Relaxed structures from a DFT study of a free-standing (010) film of 6 cation layers cut from polar orthorhombic (Pca21) ZrO2; polar axis c, at -1.5% biaxial strain, bare

They can include metastable forms, forms that only their symmetry keeps from distorting, and reference structures, such as a clean host or a free molecule. Many lattices were held, and may come from another functional. Learned potentials proposed many of the starting structures, and made any amorphous part.

A bulk crystal (ZrO2), relaxed in r2SCAN+rVV10 with the lattice of the film's plane held:
{"group": "Pca2_1", "cell": {"a": 5.194, "b": 5.117, "c": 5.008}, "sites": [["O", "4a", 0.1282, 0.925, 0.3883], ["O", "4a", 0.2361, 0.4613, 0.0052], ["Zr", "4a", 0.0297, 0.7332, 0.7576]]}

A film (24 O and 12 Zr atoms), relaxed in r2SCAN+rVV10:
36
Lattice="5.0084 0 0 0 5.1941 0 0 0 28.4" pbc="T T F"
O 4.383 0.726 6.982
O 1.878 1.847 6.983
Zr 1.068 0.307 7.952
Zr 3.572 2.265 7.952
O 4.865 3.78 8.827
O 2.361 3.986 8.828
O 2.421 1.28 9.393
O 4.925 1.291 9.393
Zr 1.138 2.796 10.274
Zr 3.642 4.968 10.275
O 3.021 3.232 11.238
O 0.517 4.532 11.238
O 3.046 0.627 12.054
O 0.542 1.944 12.054
Zr 1.165 0.161 13.012
Zr 3.669 2.411 13.012
O 4.926 3.827 13.988
O 2.422 3.939 13.988
O 4.926 1.23 14.411
O 2.422 1.342 14.411
Zr 1.165 2.758 15.388
Zr 3.669 5.009 15.388
O 3.046 3.224 16.345
O 0.542 4.541 16.346
O 3.021 0.635 17.162
O 0.517 1.935 17.162
Zr 1.138 0.199 18.126
Zr 3.642 2.371 18.125
O 2.421 3.877 19.007
O 4.925 3.888 19.007
O 4.865 1.183 19.573
O 2.361 1.389 19.572
Zr 1.068 2.904 20.448
Zr 3.572 4.863 20.447
O 4.383 3.323 21.418
O 1.878 4.445 21.417

A film (24 O and 12 Zr atoms), relaxed in r2SCAN+rVV10:
36
Lattice="5.0084 0 0 0 5.1941 0 0 0 28.8" pbc="T T F"
O 2.276 4.303 7.007
O 4.775 1.6 7.208
Zr 3.496 3.021 7.943
Zr 1.074 0.346 8.139
O 2.335 1.77 8.97
O 4.916 3.989 9.031
O 2.348 4.374 9.549
O 0.014 1.319 9.867
Zr 1.24 2.831 10.606
Zr 3.815 5.128 10.714
O 3.093 3.153 11.57
O 0.491 4.434 11.692
O 3.008 0.655 12.387
O 0.581 1.917 12.422
Zr 1.193 0.181 13.409
Zr 3.73 2.457 13.364
O 4.972 3.835 14.387
O 2.476 3.963 14.356
O 4.966 1.241 14.791
O 2.473 1.364 14.772
Zr 1.216 2.768 15.765
Zr 3.71 5.028 15.77
O 3.085 3.244 16.725
O 0.588 4.56 16.724
O 3.059 0.657 17.54
O 0.554 1.955 17.537
Zr 1.174 0.22 18.502
Zr 3.679 2.393 18.504
O 2.457 3.898 19.383
O 4.961 3.909 19.383
O 4.903 1.204 19.95
O 2.399 1.41 19.95
Zr 1.103 2.924 20.824
Zr 3.607 4.883 20.823
O 4.418 3.343 21.793
O 1.913 4.465 21.793

A film (24 O and 12 Zr atoms), relaxed in r2SCAN+rVV10:
36
Lattice="5.0084 0 0 0 5.1941 0 0 0 28.5" pbc="T T F"
O 4.422 0.75 7.019
O 1.917 1.87 7.02
Zr 1.105 0.33 7.99
Zr 3.61 2.289 7.99
O 4.906 3.804 8.864
O 2.402 4.01 8.865
O 2.46 1.305 9.431
O 4.964 1.315 9.431
Zr 1.177 2.822 10.312
Zr 3.681 4.993 10.312
O 3.062 3.257 11.276
O 0.558 4.557 11.276
O 3.089 0.652 12.092
O 0.585 1.967 12.091
Zr 1.21 0.184 13.05
Zr 3.714 2.435 13.049
O 4.974 3.849 14.027
O 2.47 3.965 14.026
O 4.973 1.253 14.449
O 2.469 1.367 14.449
Zr 1.212 2.782 15.425
Zr 3.716 5.032 15.425
O 3.095 3.248 16.385
O 0.591 4.567 16.385
O 3.062 0.656 17.197
O 0.557 1.966 17.197
Zr 1.178 0.229 18.167
Zr 3.682 2.394 18.168
O 2.386 3.892 19.045
O 4.89 3.926 19.045
O 2.477 1.296 19.621
O 4.981 1.328 19.622
Zr 1.237 2.923 20.493
Zr 3.742 4.895 20.493
O 2.896 3.377 21.481
O 0.392 4.44 21.481
